Relaxed crystal structures

BiP2O6F (P42/mcm), relaxed in r2SCAN+rVV10:
{"group": "P4_2/mcm", "cell": {"a": 5.814, "c": 8.758}, "sites": [["Bi", "2b", 0, 0, 0.25], ["P", "4i", 0.3562, 0.3562, 0], ["O", "4j", 0.3621, 0.3621, 0.5], ["O", "8o", 0.2689, 0.2689, 0.1495], ["F", "2a", 0, 0, 0]]}

BiP2O6F (P21/m), relaxed in r2SCAN+rVV10:
{"group": "P2_1/m", "cell": {"a": 6.805, "b": 5.86, "c": 6.994, "beta": 91.03}, "sites": [["Bi", "2e", 0.1925, 0.25, 0.1081], ["P", "2e", 0.6979, 0.25, 0.1584], ["P", "2e", 0.757, 0.25, 0.5755], ["O", "2e", 0.5051, 0.25, 0.0481], ["O", "2e", 0.639, 0.25, 0.3798], ["O", "4f", 0.1764, 0.5383, 0.8742], ["O", "4f", 0.2805, 0.5324, 0.3227], ["F", "2e", 0.975, 0.25, 0.5091]]}

BiP2O6F (C2221), relaxed in r2SCAN+rVV10:
{"group": "C222_1", "cell": {"a": 10.757, "b": 11.407, "c": 4.441}, "sites": [["Bi", "4b", 0, 0.1453, 0.25], ["P", "8c", 0.2093, 0.3249, 0.6321], ["O", "8c", 0.0875, 0.3268, 0.4757], ["O", "8c", 0.1895, 0.2326, 0.9041], ["O", "8c", 0.2155, 0.0771, 0.2592], ["F", "4b", 0, 0.9302, 0.25]]}

BiP2O6F (P-1), relaxed in r2SCAN+rVV10:
{"group": "P-1", "cell": {"a": 6.894, "b": 6.971, "c": 6.814, "alpha": 95.88, "beta": 115.71, "gamma": 91.83}, "sites": [["Bi", "2i", 0.8347, 0.7397, 0.0204], ["P", "2i", 0.3422, 0.7689, 0.043], ["P", "2i", 0.7193, 0.8043, 0.4713], ["O", "2i", 0.1873, 0.9221, -0.0455], ["O", "2i", 0.2138, 0.5896, 1.0491], ["O", "2i", 0.4871, 0.7296, 0.931], ["O", "2i", 0.4923, 0.8562, 0.2969], ["O", "2i", 0.8382, 0.7019, 0.3605], ["O", "2i", 0.6938, 0.715, 0.6488], ["F", "2i", 0.8283, 0.0136, 0.5662]]}

BiP2O6F (P-1), relaxed in r2SCAN+rVV10:
{"group": "P-1", "cell": {"a": 6.659, "b": 6.876, "c": 6.908, "alpha": 120.52, "beta": 77.69, "gamma": 88.49}, "sites": [["Bi", "2i", 0.8814, 0.6917, -0.1095], ["P", "2i", 0.323, 0.7521, 0.0339], ["P", "2i", 0.2553, 0.853, 0.5224], ["O", "2i", 0.2069, 0.927, 0.0086], ["O", "2i", 0.1937, 0.5588, -0.0209], ["O", "2i", 0.5474, 0.6734, 0.8947], ["O", "2i", 0.3268, 0.8715, 0.3009], ["O", "2i", 0.1942, 0.0958, 0.7212], ["O", "2i", 0.1045, 0.6892, 0.4959], ["F", "2i", 0.4617, 0.7521, 0.5291]]}

BiP2O6F (P21/c), relaxed in r2SCAN+rVV10:
{"group": "P2_1/c", "cell": {"a": 6.697, "b": 6.829, "c": 12.018, "beta": 72.58}, "sites": [["Bi", "4e", 0.1145, 0.0128, 0.8046], ["P", "4e", 0.3234, 0.5076, 0.7647], ["P", "4e", 0.2474, 0.3566, 0.0079], ["O", "4e", 0.2034, 0.6885, 0.748], ["O", "4e", 0.2048, 0.3319, 0.7381], ["O", "4e", 0.5526, 0.5126, 0.6973], ["O", "4e", 0.3114, 0.4987, 0.8997], ["O", "4e", 0.1897, 0.4919, 0.1104], ["O", "4e", 0.0963, 0.2017, 0.997], ["F", "4e", 0.4572, 0.2563, 0.0011]]}

BiP2O6F (P21/c), relaxed in r2SCAN+rVV10:
{"group": "P2_1/n", "cell": {"a": 6.93, "b": 6.71, "c": 11.742, "beta": 93.24}, "sites": [["Bi", "4e", 0.2383, 0.8486, 0.9539], ["P", "4e", 0.2395, 0.3303, 0.0186], ["P", "4e", 0.0996, 0.3595, 0.2523], ["O", "4e", 0.4219, 0.2117, 0.0056], ["O", "4e", 0.07, 0.1881, 0.9912], ["O", "4e", 0.2245, 0.5215, 0.9511], ["O", "4e", 0.2342, 0.3955, 0.1503], ["O", "4e", 0.2333, 0.3407, 0.356], ["O", "4e", 0.9484, 0.2072, 0.2261], ["F", "4e", 0.9982, 0.5668, 0.2609]]}

BiP2O6F (P-1), relaxed in r2SCAN+rVV10:
{"group": "P-1", "cell": {"a": 9.569, "b": 9.757, "c": 8.185, "alpha": 125.24, "beta": 86.03, "gamma": 87.64}, "sites": [["Bi", "2i", 0.2974, 0.4786, 0.0498], ["Bi", "2i", 0.7971, 0.9169, -0.0794], ["P", "2i", 0.5384, 0.2695, 0.1029], ["P", "2i", 0.0272, 0.7321, 0.0399], ["P", "2i", 0.6503, 0.8568, 0.4974], ["P", "2i", 0.6591, 0.1354, 0.4514], ["O", "2i", 0.5518, 0.3841, 0.0331], ["O", "2i", 0.0557, 0.881, 0.0338], ["O", "2i", 0.3823, 0.2525, 0.1235], ["O", "2i", 0.892, 0.6671, -0.0549], ["O", "2i", 0.6305, 0.1054, 0.9778], ["O", "2i", 0.1487, 0.5975, 0.9553], ["O", "2i", 0.6669, 0.0439, 0.5619], ["O", "2i", 0.4979, 0.8807, 0.6098], ["O", "2i", 0.6444, 0.7439, 0.2758], ["O", "2i", 0.757, 0.815, 0.5893], ["O", "2i", 0.6825, 0.3137, 0.6051], ["O", "2i", 0.7543, 0.0395, 0.2583], ["F", "2i", 0.586, 0.3688, 0.3168], ["F", "2i", -0.0039, 0.8028, 0.2668]]}

BiP2O6F (P21/c), relaxed in r2SCAN+rVV10:
{"group": "P2_1/n", "cell": {"a": 7.069, "b": 4.771, "c": 16.304, "beta": 80.59}, "sites": [["Bi", "4e", 0.2249, 0.103, 0.0565], ["P", "4e", 0.7212, 0.3661, 0.078], ["P", "4e", 0.357, -0.0117, 0.2762], ["O", "4e", 0.5579, 0.2152, 0.0462], ["O", "4e", 0.9042, 0.2063, 0.0424], ["O", "4e", 0.7321, 0.6762, 0.0569], ["O", "4e", 0.5338, -0.1339, 0.2326], ["O", "4e", 0.3216, 0.025, 0.3712], ["O", "4e", 0.3226, 0.2935, 0.2397], ["F", "4e", 0.6967, 0.3568, 0.1719]]}

BiP2O6F (P-1), relaxed in r2SCAN+rVV10:
{"group": "P-1", "cell": {"a": 7.087, "b": 5.397, "c": 7.246, "alpha": 102.96, "beta": 103.35, "gamma": 87.99}, "sites": [["Bi", "2i", 0.2725, 0.1839, 0.112], ["P", "2i", 0.7788, 0.3864, 0.1774], ["P", "2i", 0.6951, 0.2766, 0.5226], ["O", "2i", 0.5857, 0.2509, 0.0713], ["O", "2i", 0.9391, 0.2047, 0.1313], ["O", "2i", 0.8012, 0.6511, 0.147], ["O", "2i", 0.7946, 0.4335, 0.4094], ["O", "2i", 0.4893, 0.2152, 0.4235], ["O", "2i", 0.7407, 0.4041, 0.7353], ["F", "2i", 0.8138, 0.03, 0.5109]]}

BiP2O6F (P-1), relaxed in r2SCAN+rVV10:
{"group": "P-1", "cell": {"a": 6.494, "b": 6.937, "c": 7.345, "alpha": 122.88, "beta": 108.28, "gamma": 69.15}, "sites": [["Bi", "2i", 0.1279, 0.3116, 0.1844], ["P", "2i", 0.3144, 0.7604, 0.2348], ["P", "2i", 0.2847, 0.8362, 0.6605], ["O", "2i", 0.2532, 0.9189, 0.1389], ["O", "2i", 0.1923, 0.5654, 0.1076], ["O", "2i", 0.2903, 0.9074, 0.4831], ["O", "2i", 0.2073, 0.0765, 0.8459], ["O", "2i", 0.1252, 0.6751, 0.5528], ["O", "2i", 0.5213, 0.7086, 0.7082], ["F", "2i", 0.5678, 0.6472, 0.2415]]}

BiP2O6F (P21/c), relaxed in r2SCAN+rVV10:
{"group": "P2_1/c", "cell": {"a": 7.304, "b": 12.559, "c": 6.874, "beta": 121.7}, "sites": [["Bi", "4e", 0.1458, 0.0566, 0.3307], ["P", "4e", 0.1731, 0.1511, 0.8407], ["P", "4e", 0.6029, 0.1264, 0.9182], ["O", "4e", 0.0754, 0.0996, 0.9657], ["O", "4e", 0.0593, 0.1013, 0.603], ["O", "4e", 0.1881, 0.27, 0.8515], ["O", "4e", 0.4202, 0.1118, 0.9741], ["O", "4e", 0.8039, 0.1006, 0.1385], ["O", "4e", 0.5477, 0.0706, 0.7022], ["F", "4e", 0.6034, 0.2481, 0.8798]]}

BiP2O6F (P-1), relaxed in r2SCAN+rVV10:
{"group": "P-1", "cell": {"a": 6.94, "b": 6.952, "c": 6.996, "alpha": 121.38, "beta": 94.42, "gamma": 100.97}, "sites": [["Bi", "2i", 0.1429, 0.3808, 0.1868], ["P", "2i", 0.3017, 0.9131, 0.2099], ["P", "2i", 0.2561, 0.9963, 0.6651], ["O", "2i", 0.2034, 0.0249, 0.1122], ["O", "2i", 0.2012, 0.657, 0.0931], ["O", "2i", 0.53, 0.958, 0.195], ["O", "2i", 0.3128, 0.0483, 0.4769], ["O", "2i", 0.1641, 0.1852, 0.8155], ["O", "2i", 0.14, 0.7476, 0.5572], ["F", "2i", 0.4465, 0.4905, 0.284]]}

BiP2O6F (P21), relaxed in r2SCAN+rVV10:
{"group": "P2_1", "cell": {"a": 6.858, "b": 6.878, "c": 7.172, "beta": 57.73}, "sites": [["Bi", "2a", 0.3947, 0.856, 0.9195], ["P", "2a", 0.1419, 0.378, 0.0724], ["P", "2a", 0.7703, 0.4565, 0.5452], ["O", "2a", 0.2914, 0.2001, 0.0282], ["O", "2a", -0.0333, 0.3653, 1.0088], ["O", "2a", 0.3122, 0.5467, 0.9714], ["O", "2a", 0.014, 0.4156, 0.3332], ["O", "2a", 0.771, 0.342, 0.7241], ["O", "2a", 0.7045, 0.6629, 0.5717], ["F", "2a", 0.6104, 0.3384, 0.4908]]}

BiP2O6F (P21), relaxed in r2SCAN+rVV10:
{"group": "P2_1", "cell": {"a": 6.879, "b": 6.939, "c": 6.817, "beta": 61.42}, "sites": [["Bi", "2a", 0.3603, 0.856, 0.9413], ["P", "2a", 0.1612, 0.3671, 0.0332], ["P", "2a", 0.7845, 0.4199, 0.4903], ["O", "2a", 0.2901, 0.1845, 0.0125], ["O", "2a", 0.9961, 0.3509, -0.053], ["O", "2a", 0.3261, 0.5314, 0.9343], ["O", "2a", 0.0316, 0.4146, 0.2973], ["O", "2a", 0.7751, 0.3156, 0.686], ["F", "2a", 0.755, 0.6387, 0.544], ["O", "2a", 0.6279, 0.3617, 0.4082]]}

LaP2O6F (P-1), relaxed in r2SCAN+rVV10:
{"group": "P-1", "cell": {"a": 6.779, "b": 6.966, "c": 6.921, "alpha": 119.28, "beta": 76.35, "gamma": 89.19}, "sites": [["La", "2i", 0.8968, 0.693, -0.1228], ["P", "2i", 0.3214, 0.7451, 0.0165], ["P", "2i", 0.2454, 0.8546, 0.5113], ["O", "2i", 0.2059, 0.9127, -0.0146], ["O", "2i", 0.1976, 0.5531, -0.0357], ["O", "2i", 0.5455, 0.6814, 0.8914], ["O", "2i", 0.3067, 0.8696, 0.2869], ["O", "2i", 0.173, 0.0856, 0.7067], ["O", "2i", 0.1071, 0.6812, 0.4945], ["F", "2i", 0.4548, 0.7666, 0.5139]]}

LaP2O6F (P-1), relaxed in r2SCAN+rVV10:
{"group": "P-1", "cell": {"a": 6.423, "b": 7.121, "c": 7.33, "alpha": 121.63, "beta": 107.98, "gamma": 69.69}, "sites": [["La", "2i", 0.1002, 0.3106, 0.1865], ["P", "2i", 0.3047, 0.7595, 0.2275], ["P", "2i", 0.2763, 0.8371, 0.654], ["O", "2i", 0.2397, 0.9049, 0.1192], ["O", "2i", 0.1992, 0.5595, 0.0981], ["O", "2i", 0.2556, 0.9047, 0.4648], ["O", "2i", 0.1987, 0.0647, 0.8358], ["O", "2i", 0.1178, 0.6768, 0.5625], ["O", "2i", 0.5189, 0.7211, 0.6885], ["F", "2i", 0.5642, 0.6719, 0.258]]}

BiP2O6F (P21/c), relaxed in r2SCAN+rVV10:
{"group": "P2_1/c", "cell": {"a": 7.009, "b": 12.455, "c": 6.81, "beta": 60.18}, "sites": [["Bi", "4e", 0.1815, 0.071, 0.1541], ["P", "4e", 0.6723, 0.1565, 0.1549], ["P", "4e", 0.2678, 0.1476, 0.6244], ["O", "4e", 0.8737, 0.0971, 0.114], ["O", "4e", 0.5638, 0.1063, 0.0341], ["O", "4e", 0.5033, 0.1763, 0.4067], ["O", "4e", 0.3365, 0.1015, 0.7857], ["O", "4e", 0.1498, 0.0718, 0.5471], ["O", "4e", 0.1545, 0.2558, 0.7045], ["F", "4e", 0.7439, 0.273, 0.0776]]}
